Relaxed structures from a DFT study of SiH3Cl adsorbed on Si-terminated IrSi(011) (axes b < a < c)

They can include metastable forms and reference structures, such as a clean host or a free molecule. Learned potentials proposed many of the starting structures, and made any amorphous part.

A slab (ClH3Ir48Si49), relaxed in rev-vdW-DF2 with the first 48 atoms held:
101
Lattice="13.176 0 0 -5.5698 11.9409 0 0 0 25" pbc="T T F"
Si 6.923 2.416 6
Si -0.296 2.818 6
Si 2.237 5.401 6
Si 8.194 5.803 6
Si -2.449 8.386 6
Si 3.507 8.788 6
Si 6.04 11.371 6
Si -1.179 11.774 6
Ir 0.398 0.6 6.788
Ir 4.62 2.107 6.788
Ir 8.888 3.585 6.788
Ir -0.066 5.092 6.788
Ir 4.201 6.571 6.788
Ir 8.423 8.078 6.788
Ir -0.485 9.556 6.788
Ir 3.737 11.063 6.788
Ir 6.696 0.194 7.05
Ir 10.963 1.672 7.05
Ir 2.009 3.179 7.05
Ir 6.277 4.657 7.05
Ir -2.677 6.164 7.05
Ir 1.59 7.643 7.05
Ir 5.812 9.15 7.05
Ir -3.096 10.628 7.05
Si 2.703 0.961 7.837
Si 8.66 1.364 7.837
Si 11.193 3.947 7.837
Si 3.973 4.349 7.837
Si 6.506 6.932 7.837
Si -0.713 7.334 7.837
Si 1.82 9.917 7.837
Si 7.777 10.319 7.837
Si 12.434 0.724 8.916
Si 5.215 1.126 8.916
Si 7.747 3.709 8.916
Si 0.528 4.111 8.916
Si 3.061 6.694 8.916
Si 9.018 7.096 8.916
Si -1.625 9.68 8.916
Si 4.331 10.082 8.916
Ir 10.131 0.415 9.704
Ir 1.222 1.894 9.704
Ir 5.444 3.401 9.704
Ir 9.712 4.879 9.704
Ir 0.758 6.386 9.704
Ir 5.025 7.864 9.704
Ir -3.929 9.371 9.704
Ir 0.339 10.849 9.704
Ir 7.515 1.497 9.914
Ir -1.379 2.965 9.904
Ir 7.122 5.958 9.899
Ir -1.861 7.457 9.891
Ir 6.638 10.457 9.916
Ir -2.262 11.926 9.902
Ir 2.862 4.509 10.023
Ir 2.409 8.935 9.961
Si 3.528 2.252 10.725
Si 9.5 2.649 10.732
Si -1.168 5.246 10.723
Si 4.862 5.651 10.683
Si 7.319 8.243 10.731
Si 0.106 8.618 10.711
Si 2.614 11.237 10.736
Si -4.553 11.604 10.716
Si 3.868 8.091 11.848
Si 0.087 2.122 11.867
Si 6.115 2.462 11.878
Si 8.567 5.092 11.877
Si 1.366 5.493 11.888
Si -3.24 8.43 11.867
Si -0.78 11.077 11.877
Si 5.225 11.422 11.878
Ir 6.246 4.808 12.533
Ir -2.549 6.216 12.506
Ir -3.084 10.757 12.544
Ir 6.817 0.268 12.613
Ir 10.956 1.822 12.567
Ir 5.935 9.198 12.572
Ir 2.048 3.265 12.737
Ir 4.156 1.331 12.806
Ir 8.351 2.858 12.785
Ir -0.537 4.33 12.788
Ir 3.635 5.79 12.81
Ir 7.984 7.288 12.781
Ir 1.614 7.735 12.822
Ir -0.992 8.793 12.765
Ir 3.282 10.278 12.773
Ir 7.474 11.79 12.766
Si 9.082 0.611 13.413
Si 1.838 0.987 13.375
Si 4.416 3.583 13.444
Si 10.322 4.023 13.416
Si 5.659 6.983 13.372
Si 8.202 9.563 13.396
Si 0.938 9.998 13.428
Si -0.389 6.581 13.678
H 1.657 3.525 14.272
Si 2.817 7.024 14.709
H 3.724 8.021 15.369
H 2.27 6.13 15.771
Cl -0.609 6.569 15.771

A slab (ClH3Ir48Si49), relaxed in rev-vdW-DF2 with the first 48 atoms held:
101
Lattice="13.176 0 0 -5.5698 11.9409 0 0 0 25" pbc="T T F"
Si 6.923 2.416 6
Si -0.296 2.818 6
Si 2.237 5.401 6
Si 8.194 5.803 6
Si -2.449 8.386 6
Si 3.507 8.788 6
Si 6.04 11.371 6
Si -1.179 11.774 6
Ir 0.398 0.6 6.788
Ir 4.62 2.107 6.788
Ir 8.888 3.585 6.788
Ir -0.066 5.092 6.788
Ir 4.201 6.571 6.788
Ir 8.423 8.078 6.788
Ir -0.485 9.556 6.788
Ir 3.737 11.063 6.788
Ir 6.696 0.194 7.05
Ir 10.963 1.672 7.05
Ir 2.009 3.179 7.05
Ir 6.277 4.657 7.05
Ir -2.677 6.164 7.05
Ir 1.59 7.643 7.05
Ir 5.812 9.15 7.05
Ir -3.096 10.628 7.05
Si 2.703 0.961 7.837
Si 8.66 1.364 7.837
Si 11.193 3.947 7.837
Si 3.973 4.349 7.837
Si 6.506 6.932 7.837
Si -0.713 7.334 7.837
Si 1.82 9.917 7.837
Si 7.777 10.319 7.837
Si 12.434 0.724 8.916
Si 5.215 1.126 8.916
Si 7.747 3.709 8.916
Si 0.528 4.111 8.916
Si 3.061 6.694 8.916
Si 9.018 7.096 8.916
Si -1.625 9.68 8.916
Si 4.331 10.082 8.916
Ir 10.131 0.415 9.704
Ir 1.222 1.894 9.704
Ir 5.444 3.401 9.704
Ir 9.712 4.879 9.704
Ir 0.758 6.386 9.704
Ir 5.025 7.864 9.704
Ir -3.929 9.371 9.704
Ir 0.339 10.849 9.704
Ir 7.512 1.487 9.891
Ir 2.834 4.487 9.915
Ir 7.111 5.955 9.902
Ir -1.858 7.468 9.914
Ir 2.424 8.936 9.905
Ir -2.251 11.929 9.899
Ir 11.782 2.965 9.961
Ir 6.665 10.479 10.024
Si 3.516 2.272 10.73
Si 9.479 2.648 10.711
Si -1.189 5.267 10.736
Si 4.82 5.634 10.716
Si 7.331 8.223 10.725
Si 0.127 8.619 10.732
Si 2.636 11.217 10.723
Si -4.511 11.621 10.683
Si 0.065 2.12 11.848
Si 6.133 2.459 11.867
Si 8.593 5.107 11.877
Si 1.422 5.452 11.878
Si 3.891 8.092 11.867
Si -3.258 8.433 11.879
Si -0.806 11.062 11.877
Si 5.17 11.463 11.889
Ir 6.824 0.246 12.506
Ir 6.288 4.786 12.544
Ir -3.127 10.778 12.534
Ir 2.132 3.228 12.57
Ir -2.556 6.238 12.613
Ir 1.583 7.793 12.567
Ir 5.852 9.236 12.741
Ir 4.181 1.317 12.781
Ir 10.987 1.764 12.821
Ir 8.381 2.823 12.765
Ir -0.521 4.307 12.773
Ir 3.67 5.82 12.766
Ir 7.959 7.302 12.805
Ir -1.022 8.828 12.785
Ir 3.266 10.299 12.787
Ir 7.438 11.761 12.812
Si 1.857 1.013 13.372
Si 4.398 3.592 13.396
Si 10.311 4.028 13.427
Si -0.291 6.582 13.413
Si 5.642 6.957 13.375
Si 8.218 9.554 13.444
Si 0.949 9.993 13.415
Si 8.984 0.61 13.678
H 5.457 9.492 14.277
Si 12.192 1.06 14.709
H -0.076 2.061 15.361
H 11.648 0.172 15.778
Cl 8.761 0.596 15.769

A slab (ClH3Ir48Si49), relaxed in rev-vdW-DF2 with the first 48 atoms held:
101
Lattice="13.176 0 0 -5.5698 11.9409 0 0 0 25" pbc="T T F"
Si 6.923 2.416 6
Si -0.296 2.818 6
Si 2.237 5.401 6
Si 8.194 5.803 6
Si -2.449 8.386 6
Si 3.507 8.788 6
Si 6.04 11.371 6
Si -1.179 11.774 6
Ir 0.398 0.6 6.788
Ir 4.62 2.107 6.788
Ir 8.888 3.585 6.788
Ir -0.066 5.092 6.788
Ir 4.201 6.571 6.788
Ir 8.423 8.078 6.788
Ir -0.485 9.556 6.788
Ir 3.737 11.063 6.788
Ir 6.696 0.194 7.05
Ir 10.963 1.672 7.05
Ir 2.009 3.179 7.05
Ir 6.277 4.657 7.05
Ir -2.677 6.164 7.05
Ir 1.59 7.643 7.05
Ir 5.812 9.15 7.05
Ir -3.096 10.628 7.05
Si 2.703 0.961 7.837
Si 8.66 1.364 7.837
Si 11.193 3.947 7.837
Si 3.973 4.349 7.837
Si 6.506 6.932 7.837
Si -0.713 7.334 7.837
Si 1.82 9.917 7.837
Si 7.777 10.319 7.837
Si 12.434 0.724 8.916
Si 5.215 1.126 8.916
Si 7.747 3.709 8.916
Si 0.528 4.111 8.916
Si 3.061 6.694 8.916
Si 9.018 7.096 8.916
Si -1.625 9.68 8.916
Si 4.331 10.082 8.916
Ir 10.131 0.415 9.704
Ir 1.222 1.894 9.704
Ir 5.444 3.401 9.704
Ir 9.712 4.879 9.704
Ir 0.758 6.386 9.704
Ir 5.025 7.864 9.704
Ir -3.929 9.371 9.704
Ir 0.339 10.849 9.704
Ir 7.516 1.493 9.9
Ir 2.833 4.487 9.898
Ir 7.106 5.955 9.906
Ir -1.858 7.469 9.91
Ir 2.431 8.947 9.917
Ir -2.255 11.919 9.894
Ir 11.79 2.968 9.956
Ir 6.661 10.464 10.014
Si 3.506 2.272 10.708
Si 9.476 2.664 10.706
Si -1.183 5.264 10.719
Si 4.818 5.628 10.722
Si 7.332 8.214 10.734
Si 0.132 8.614 10.721
Si 2.621 11.222 10.72
Si -4.526 11.627 10.691
Si 5.216 11.393 11.844
Si 0.113 2.063 11.894
Si 6.119 2.453 11.878
Si 8.573 5.106 11.875
Si 1.427 5.433 11.873
Si 3.901 8.071 11.87
Si -3.272 8.432 11.879
Si -0.82 11.035 11.864
Ir 6.8 0.233 12.543
Ir 2.139 3.211 12.526
Ir -3.155 10.785 12.498
Ir 6.278 4.772 12.566
Ir -2.556 6.228 12.577
Ir 1.581 7.773 12.563
Ir 4.155 1.278 12.722
Ir 10.974 1.758 12.682
Ir -0.525 4.273 12.746
Ir 8.373 2.835 12.783
Ir 3.669 5.808 12.77
Ir 7.963 7.3 12.82
Ir -1.032 8.802 12.765
Ir 5.854 9.214 12.77
Ir 3.257 10.269 12.787
Ir 7.441 11.77 12.883
Si 9.016 0.598 13.399
Si 4.369 3.554 13.394
Si 10.322 4.025 13.401
Si -0.294 6.553 13.397
Si 5.64 6.934 13.392
Si 0.929 9.964 13.404
Si 8.224 9.561 13.464
Si 1.891 0.996 13.619
H 5.454 9.421 14.308
Si 11.805 0.801 14.696
H 5.356 11.791 15.462
Cl 2.083 1.051 15.71
H -0.769 1.749 15.677

A slab (ClH3Ir48Si49), relaxed in rev-vdW-DF2 with the first 48 atoms held:
101
Lattice="13.176 0 0 -5.5698 11.9409 0 0 0 25" pbc="T T F"
Si 6.923 2.416 6
Si -0.296 2.818 6
Si 2.237 5.401 6
Si 8.194 5.803 6
Si -2.449 8.386 6
Si 3.507 8.788 6
Si 6.04 11.371 6
Si -1.179 11.774 6
Ir 0.398 0.6 6.788
Ir 4.62 2.107 6.788
Ir 8.888 3.585 6.788
Ir -0.066 5.092 6.788
Ir 4.201 6.571 6.788
Ir 8.423 8.078 6.788
Ir -0.485 9.556 6.788
Ir 3.737 11.063 6.788
Ir 6.696 0.194 7.05
Ir 10.963 1.672 7.05
Ir 2.009 3.179 7.05
Ir 6.277 4.657 7.05
Ir -2.677 6.164 7.05
Ir 1.59 7.643 7.05
Ir 5.812 9.15 7.05
Ir -3.096 10.628 7.05
Si 2.703 0.961 7.837
Si 8.66 1.364 7.837
Si 11.193 3.947 7.837
Si 3.973 4.349 7.837
Si 6.506 6.932 7.837
Si -0.713 7.334 7.837
Si 1.82 9.917 7.837
Si 7.777 10.319 7.837
Si 12.434 0.724 8.916
Si 5.215 1.126 8.916
Si 7.747 3.709 8.916
Si 0.528 4.111 8.916
Si 3.061 6.694 8.916
Si 9.018 7.096 8.916
Si -1.625 9.68 8.916
Si 4.331 10.082 8.916
Ir 10.131 0.415 9.704
Ir 1.222 1.894 9.704
Ir 5.444 3.401 9.704
Ir 9.712 4.879 9.704
Ir 0.758 6.386 9.704
Ir 5.025 7.864 9.704
Ir -3.929 9.371 9.704
Ir 0.339 10.849 9.704
Ir 7.526 1.505 9.913
Ir -1.375 2.979 9.913
Ir 2.838 4.489 9.912
Ir 7.115 5.963 9.912
Ir -1.847 7.476 9.912
Ir 2.428 8.95 9.914
Ir 6.643 10.463 9.908
Ir -2.259 11.934 9.914
Si 9.509 2.652 10.749
Si -1.17 5.26 10.747
Si 4.819 5.638 10.749
Si 7.318 8.246 10.742
Si 0.135 8.624 10.747
Si 2.632 11.231 10.748
Si 3.514 2.275 10.75
Si -4.552 11.609 10.751
Si 0.126 2.166 11.884
Si 6.155 2.518 11.882
Si 8.613 5.143 11.881
Si 1.468 5.507 11.883
Si 3.927 8.134 11.886
Si -3.218 8.496 11.884
Si -0.761 11.122 11.882
Si 5.272 11.477 11.882
Ir 6.866 0.308 12.596
Ir 10.997 1.873 12.601
Ir 2.181 3.297 12.601
Ir 6.306 4.856 12.596
Ir -2.511 6.279 12.591
Ir 1.621 7.843 12.602
Ir 5.985 9.264 12.582
Ir -3.064 10.828 12.605
Ir 4.216 1.368 12.815
Ir 8.391 2.903 12.813
Ir -0.471 4.354 12.814
Ir 3.706 5.896 12.819
Ir 8.018 7.332 12.804
Ir -0.984 8.877 12.812
Ir 3.333 10.321 12.815
Ir 7.507 11.862 12.814
Si 9.117 0.665 13.419
Si 1.879 1.082 13.418
Si 4.435 3.649 13.42
Si 10.37 4.065 13.417
Si -0.262 6.638 13.417
Si 5.699 7.048 13.425
Si 8.228 9.618 13.42
Si 0.994 10.04 13.414
H 2.998 5.872 15.525
H 2.901 8.328 15.811
Cl 5.534 7.145 16.207
Si 3.432 7.046 16.335
H 3.148 6.861 17.784

A slab (ClH3Ir48Si49), relaxed in rev-vdW-DF2 with the first 48 atoms held:
101
Lattice="13.176 0 0 -5.5698 11.9409 0 0 0 25" pbc="T T F"
Si 6.923 2.416 6
Si -0.296 2.818 6
Si 2.237 5.401 6
Si 8.194 5.803 6
Si -2.449 8.386 6
Si 3.507 8.788 6
Si 6.04 11.371 6
Si -1.179 11.774 6
Ir 0.398 0.6 6.788
Ir 4.62 2.107 6.788
Ir 8.888 3.585 6.788
Ir -0.066 5.092 6.788
Ir 4.201 6.571 6.788
Ir 8.423 8.078 6.788
Ir -0.485 9.556 6.788
Ir 3.737 11.063 6.788
Ir 6.696 0.194 7.05
Ir 10.963 1.672 7.05
Ir 2.009 3.179 7.05
Ir 6.277 4.657 7.05
Ir -2.677 6.164 7.05
Ir 1.59 7.643 7.05
Ir 5.812 9.15 7.05
Ir -3.096 10.628 7.05
Si 2.703 0.961 7.837
Si 8.66 1.364 7.837
Si 11.193 3.947 7.837
Si 3.973 4.349 7.837
Si 6.506 6.932 7.837
Si -0.713 7.334 7.837
Si 1.82 9.917 7.837
Si 7.777 10.319 7.837
Si 12.434 0.724 8.916
Si 5.215 1.126 8.916
Si 7.747 3.709 8.916
Si 0.528 4.111 8.916
Si 3.061 6.694 8.916
Si 9.018 7.096 8.916
Si -1.625 9.68 8.916
Si 4.331 10.082 8.916
Ir 10.131 0.415 9.704
Ir 1.222 1.894 9.704
Ir 5.444 3.401 9.704
Ir 9.712 4.879 9.704
Ir 0.758 6.386 9.704
Ir 5.025 7.864 9.704
Ir -3.929 9.371 9.704
Ir 0.339 10.849 9.704
Ir -1.367 2.973 9.899
Ir 2.826 4.472 9.891
Ir -1.852 7.472 9.915
Ir 2.424 8.94 9.902
Ir 6.632 10.453 9.914
Ir -2.263 11.921 9.905
Ir 7.548 1.524 10.023
Ir 7.095 5.949 9.96
Si 3.519 2.261 10.722
Si 9.548 2.665 10.683
Si -1.171 5.257 10.73
Si 4.793 5.633 10.71
Si 7.3 8.252 10.736
Si 0.133 8.619 10.716
Si 2.644 11.208 10.724
Si -4.56 11.604 10.732
Si 8.554 5.103 11.848
Si 0.076 2.104 11.877
Si 6.052 2.506 11.888
Si 1.445 5.443 11.867
Si 3.906 8.09 11.877
Si -3.266 8.435 11.878
Si -0.798 11.075 11.867
Si 5.231 11.416 11.878
Ir 10.931 1.821 12.533
Ir 2.137 3.229 12.505
Ir 1.601 7.77 12.543
Ir -2.556 6.212 12.57
Ir 5.932 9.222 12.612
Ir -3.105 10.776 12.566
Ir 6.734 0.278 12.736
Ir 4.148 1.342 12.785
Ir 8.32 2.804 12.811
Ir -0.507 4.3 12.78
Ir 6.3 4.748 12.82
Ir 3.693 5.806 12.764
Ir 7.968 7.29 12.772
Ir -1.017 8.803 12.766
Ir 3.272 10.285 12.804
Ir 7.466 11.811 12.785
Si 9.101 0.596 13.443
Si 1.831 1.036 13.415
Si 10.345 3.996 13.372
Si -0.289 6.576 13.395
Si 5.623 7.011 13.427
Si 8.197 9.565 13.413
Si 0.954 9.94 13.374
Si 4.296 3.593 13.676
H 6.346 0.534 14.273
Si 7.508 4.045 14.707
H 8.421 5.046 15.352
H 6.966 3.165 15.782
Cl 4.077 3.579 15.768
